Relaxed structures: Fm-3m NaF(100) on P-3m1 Cs2PtC2(11-20)

10 cells of NaF(100) on 2 of Cs2PtC2(11-20), with [021] along [1-100]; the film is strained by +2.3% and −3.9% in the plane and +0.5% along its normal. The learned potential PET-MAD placed the film on the substrate, for up to three pairs of terminations. DFT then relaxed up to 6 Å on each side of the interface, with the rest of the substrate held and the rest of the film rigid, and the same atoms of each slab alone.

The interface (32 C, 32 Cs, 80 F, 80 Na and 16 Pt atoms), relaxed in r2SCAN+rVV10:
240
Lattice="0 9.7656 0 -10.3974 0 0 0 0 53.76" pbc="T T F"
Cs -8.681 1.91 7.403
Cs -3.482 1.91 7.403
Cs -6.915 7.876 7.421
Cs -1.716 7.876 7.421
C -8.444 4.913 7.862
C -7.18 4.869 7.863
Pt -5.213 4.888 7.865
C -3.246 4.913 7.862
C -1.981 4.869 7.863
Pt -0.014 4.888 7.865
Pt -10.395 0.005 10.128
Pt -5.196 0.005 10.128
C -8.428 0.023 10.153
C -3.229 0.023 10.153
C -7.163 9.756 10.154
C -1.964 9.756 10.154
Cs -6.668 3.201 10.494
Cs -1.47 3.201 10.494
Cs -8.95 6.579 10.495
Cs -3.751 6.579 10.495
Cs -8.958 1.628 13.19
Cs -3.76 1.628 13.19
C -8.433 4.883 13.19
C -7.163 4.883 13.19
Pt -5.199 4.883 13.19
C -3.234 4.883 13.19
C -1.965 4.883 13.19
Pt 0 4.883 13.19
Cs -6.638 8.138 13.19
Cs -1.439 8.138 13.19
C -8.433 0 16.009
C -7.163 0 16.009
Pt -5.199 0 16.009
C -3.234 0 16.009
C -1.965 0 16.009
Pt 0 0 16.009
Cs -6.638 3.255 16.009
Cs -1.439 3.255 16.009
Cs -8.958 6.51 16.009
Cs -3.76 6.51 16.009
Cs -8.958 1.628 18.828
Cs -3.76 1.628 18.828
C -8.433 4.883 18.828
C -7.163 4.883 18.828
Pt -5.199 4.883 18.828
C -3.234 4.883 18.828
C -1.965 4.883 18.828
Pt 0 4.883 18.828
Cs -6.638 8.138 18.828
Cs -1.439 8.138 18.828
C -8.433 0 21.648
C -7.163 0 21.648
Pt -5.199 0 21.648
C -3.234 0 21.648
C -1.965 0 21.648
Pt 0 0 21.648
Cs -6.638 3.255 21.648
Cs -1.439 3.255 21.648
Cs -8.958 6.51 21.648
Cs -3.76 6.51 21.648
Cs -8.967 1.633 24.434
Cs -3.779 1.634 24.395
Cs -6.64 8.127 24.434
Cs -1.426 8.133 24.393
Pt -10.386 4.876 24.549
C -8.419 4.882 24.541
C -7.152 4.877 24.547
C -1.953 4.876 24.549
Pt -5.186 4.887 24.564
C -3.221 4.891 24.556
C -3.234 0.032 27.131
Pt -0.002 0.003 27.135
Pt -5.2 9.754 27.143
C -1.968 9.753 27.126
C -8.433 0.007 27.202
C -7.166 9.724 27.205
Cs -6.714 3.095 27.304
Cs -1.691 3.07 27.326
Cs -8.912 6.646 27.299
Cs -3.51 6.716 27.328
Na -4.213 0.589 29.938
Na -1.102 9.445 29.923
F -8.341 3.581 30.12
F -1.106 4.523 30.108
F -4.212 5.537 30.13
F -7.376 6.485 30.123
Na -8.36 8.565 30.106
Na -7.361 1.526 30.244
F -2.133 1.696 30.227
F -5.29 2.652 30.159
F -0.023 7.405 30.187
Na -0.027 2.538 30.315
Na -5.29 7.55 30.267
F -3.175 8.364 30.267
F -9.427 0.658 30.441
Na -3.233 3.558 30.367
Na -6.293 4.588 30.361
Na -9.42 5.485 30.38
Na -2.076 6.509 30.381
F -6.291 9.431 30.45
Na -2.143 1.584 32.519
Na -5.268 2.557 32.538
Na -0.039 7.518 32.533
Na -3.175 8.479 32.529
Na -9.432 0.619 32.611
F -4.206 0.654 32.563
F -7.337 1.64 32.593
F -0.055 2.622 32.578
Na -8.373 3.551 32.589
F -3.184 3.587 32.572
Na -1.105 4.534 32.614
F -6.297 4.557 32.563
F -9.42 5.508 32.574
Na -4.214 5.54 32.596
Na -7.34 6.531 32.564
F -2.127 6.478 32.584
F -5.261 7.45 32.57
F -8.375 8.438 32.587
Na -6.288 9.44 32.614
F -1.111 9.418 32.569
F -9.418 0.642 34.889
Na -4.209 0.643 34.861
Na -7.336 1.617 34.88
F -2.134 1.621 34.862
F -5.258 2.596 34.864
Na -0.063 2.59 34.88
F -8.378 3.575 34.875
Na -3.182 3.562 34.877
Na -6.296 4.545 34.876
F -1.1 4.548 34.881
Na -9.416 5.529 34.879
F -4.215 5.521 34.874
F -7.335 6.496 34.869
Na -2.134 6.509 34.879
Na -5.255 7.479 34.875
F -0.058 7.475 34.866
F -3.183 8.45 34.866
Na -8.377 8.452 34.877
F -6.294 9.43 34.89
Na -1.107 9.427 34.862
Na -9.416 0.641 37.172
F -4.217 0.641 37.172
F -7.337 1.618 37.172
Na -2.138 1.618 37.172
Na -5.257 2.594 37.172
F -0.059 2.594 37.172
Na -8.376 3.571 37.172
F -3.178 3.571 37.172
F -6.297 4.547 37.172
Na -1.098 4.547 37.172
F -9.416 5.524 37.172
Na -4.217 5.524 37.172
Na -7.337 6.501 37.172
F -2.138 6.501 37.172
F -5.257 7.477 37.172
Na -0.059 7.477 37.172
F -8.376 8.454 37.172
Na -3.178 8.454 37.172
Na -6.297 9.43 37.172
F -1.098 9.43 37.172
F -9.416 0.641 39.456
Na -4.217 0.641 39.456
Na -7.337 1.618 39.456
F -2.138 1.618 39.456
F -5.257 2.594 39.456
Na -0.059 2.594 39.456
F -8.376 3.571 39.456
Na -3.178 3.571 39.456
Na -6.297 4.547 39.456
F -1.098 4.547 39.456
Na -9.416 5.524 39.456
F -4.217 5.524 39.456
F -7.337 6.501 39.456
Na -2.138 6.501 39.456
Na -5.257 7.477 39.456
F -0.059 7.477 39.456
Na -8.376 8.454 39.456
F -3.178 8.454 39.456
F -6.297 9.43 39.456
Na -1.098 9.43 39.456
Na -9.416 0.641 41.741
F -4.217 0.641 41.741
F -7.337 1.618 41.741
Na -2.138 1.618 41.741
Na -5.257 2.594 41.741
F -0.059 2.594 41.741
Na -8.376 3.571 41.741
F -3.178 3.571 41.741
F -6.297 4.547 41.741
Na -1.098 4.547 41.741
F -9.416 5.524 41.741
Na -4.217 5.524 41.741
Na -7.337 6.501 41.741
F -2.138 6.501 41.741
F -5.257 7.477 41.741
Na -0.059 7.477 41.741
F -8.376 8.454 41.741
Na -3.178 8.454 41.741
Na -6.297 9.43 41.741
F -1.098 9.43 41.741
F -9.422 0.646 44.035
Na -4.223 0.644 44.041
Na -7.343 1.62 44.041
F -2.144 1.623 44.035
F -5.263 2.599 44.035
Na -0.064 2.597 44.041
F -8.382 3.576 44.035
Na -3.184 3.574 44.041
Na -6.303 4.55 44.041
F -1.104 4.552 44.035
Na -9.422 5.527 44.041
F -4.223 5.529 44.035
F -7.342 6.505 44.035
Na -2.144 6.503 44.041
Na -5.263 7.48 44.041
F -0.064 7.482 44.035
Na -8.382 8.456 44.041
F -3.183 8.459 44.035
F -6.303 9.435 44.035
Na -1.104 9.433 44.041
Na -9.417 0.64 46.32
Na -2.139 1.616 46.32
Na -5.258 2.593 46.32
Na -8.377 3.569 46.32
Na -1.099 4.546 46.32
Na -4.218 5.522 46.32
Na -7.337 6.499 46.32
Na -0.059 7.476 46.32
Na -3.178 8.452 46.32
Na -6.298 9.429 46.32
F -4.219 0.641 46.358
F -7.338 1.617 46.358
F -0.06 2.594 46.358
F -3.179 3.571 46.358
F -6.299 4.547 46.358
F -9.418 5.524 46.358
F -2.14 6.5 46.358
F -5.259 7.477 46.358
F -8.378 8.453 46.358
F -1.1 9.43 46.358

The strained slab of Fm-3m NaF(100) alone (80 F and 80 Na atoms), relaxed in r2SCAN+rVV10:
160
Lattice="0 9.7656 0 -10.3974 0 0 0 0 30.24" pbc="T T F"
F -9.419 0.636 7.085
Na -4.22 0.637 7.1
Na -7.341 1.613 7.103
F -2.14 1.613 7.086
F -5.26 2.589 7.086
Na -0.06 2.591 7.102
F -8.379 3.566 7.085
Na -3.179 3.567 7.105
Na -6.299 4.542 7.101
F -1.101 4.543 7.087
Na -9.419 5.519 7.103
F -4.22 5.519 7.087
F -7.339 6.495 7.085
Na -2.141 6.495 7.104
Na -5.26 7.471 7.103
F -0.06 7.472 7.085
Na -8.377 8.449 7.1
F -3.18 8.449 7.086
F -6.299 9.425 7.085
Na -1.101 9.425 7.101
Na -9.421 0.637 9.389
F -4.22 0.638 9.392
F -7.34 1.615 9.392
Na -2.141 1.614 9.386
Na -5.26 2.591 9.388
F -0.061 2.591 9.392
Na -8.379 3.568 9.389
F -3.18 3.568 9.394
F -6.299 4.544 9.393
Na -1.101 4.544 9.392
F -9.418 5.521 9.393
Na -4.22 5.521 9.391
Na -7.339 6.497 9.389
F -2.14 6.497 9.393
F -5.26 7.474 9.393
Na -0.06 7.474 9.387
F -8.378 8.45 9.391
Na -3.18 8.45 9.387
Na -6.298 9.428 9.388
F -1.101 9.427 9.392
F -9.418 0.639 11.689
Na -4.219 0.64 11.687
Na -7.339 1.616 11.689
F -2.139 1.616 11.688
F -5.259 2.592 11.688
Na -0.061 2.592 11.689
F -8.378 3.569 11.689
Na -3.18 3.568 11.69
Na -6.299 4.545 11.689
F -1.1 4.546 11.69
Na -9.418 5.522 11.69
F -4.219 5.522 11.689
F -7.338 6.499 11.689
Na -2.139 6.499 11.689
Na -5.259 7.476 11.689
F -0.059 7.476 11.688
Na -8.378 8.453 11.688
F -3.179 8.452 11.688
F -6.298 9.429 11.688
Na -1.101 9.428 11.688
Na -9.417 0.641 13.985
F -4.218 0.641 13.985
F -7.338 1.617 13.985
Na -2.139 1.617 13.985
Na -5.258 2.594 13.985
F -0.059 2.594 13.985
Na -8.377 3.57 13.985
F -3.179 3.57 13.985
F -6.298 4.547 13.985
Na -1.099 4.547 13.985
F -9.417 5.523 13.985
Na -4.218 5.523 13.985
Na -7.338 6.5 13.985
F -2.139 6.5 13.985
F -5.258 7.476 13.985
Na -0.059 7.476 13.985
F -8.377 8.453 13.985
Na -3.179 8.453 13.985
Na -6.298 9.43 13.985
F -1.099 9.43 13.985
F -9.417 0.641 16.269
Na -4.218 0.641 16.269
Na -7.338 1.617 16.269
F -2.139 1.617 16.269
F -5.258 2.594 16.269
Na -0.059 2.594 16.269
F -8.377 3.57 16.269
Na -3.179 3.57 16.269
Na -6.298 4.547 16.269
F -1.099 4.547 16.269
Na -9.417 5.523 16.269
F -4.218 5.523 16.269
F -7.338 6.5 16.269
Na -2.139 6.5 16.269
Na -5.258 7.476 16.269
F -0.059 7.476 16.269
Na -8.377 8.453 16.269
F -3.179 8.453 16.269
F -6.298 9.43 16.269
Na -1.099 9.43 16.269
Na -9.417 0.641 18.554
F -4.218 0.641 18.554
F -7.338 1.617 18.554
Na -2.139 1.617 18.554
Na -5.258 2.594 18.554
F -0.059 2.594 18.554
Na -8.377 3.57 18.554
F -3.179 3.57 18.554
F -6.298 4.547 18.554
Na -1.099 4.547 18.554
F -9.417 5.523 18.554
Na -4.218 5.523 18.554
Na -7.338 6.5 18.554
F -2.139 6.5 18.554
F -5.258 7.476 18.554
Na -0.059 7.476 18.554
F -8.377 8.453 18.554
Na -3.179 8.453 18.554
Na -6.298 9.43 18.554
F -1.099 9.43 18.554
F -9.423 0.645 20.848
F -2.144 1.622 20.848
F -5.264 2.599 20.848
F -8.383 3.575 20.848
F -1.105 4.552 20.848
F -4.224 5.528 20.848
F -7.343 6.505 20.848
F -0.065 7.481 20.848
F -3.184 8.458 20.848
F -6.303 9.435 20.848
Na -4.224 0.643 20.854
Na -7.343 1.62 20.854
Na -0.065 2.596 20.854
Na -3.184 3.573 20.854
Na -6.304 4.55 20.854
Na -9.423 5.526 20.854
Na -2.145 6.503 20.854
Na -5.264 7.479 20.854
Na -8.383 8.456 20.854
Na -1.105 9.432 20.854
Na -9.418 0.639 23.133
Na -2.139 1.616 23.133
Na -5.259 2.592 23.133
Na -8.378 3.569 23.133
Na -1.1 4.545 23.133
Na -4.219 5.522 23.133
Na -7.338 6.498 23.133
Na -0.06 7.475 23.133
Na -3.179 8.452 23.133
Na -6.298 9.428 23.133
F -4.22 0.64 23.171
F -7.339 1.617 23.171
F -0.061 2.594 23.171
F -3.18 3.57 23.171
F -6.299 4.547 23.171
F -9.419 5.523 23.171
F -2.14 6.5 23.171
F -5.26 7.476 23.171
F -8.379 8.453 23.171
F -1.101 9.429 23.171
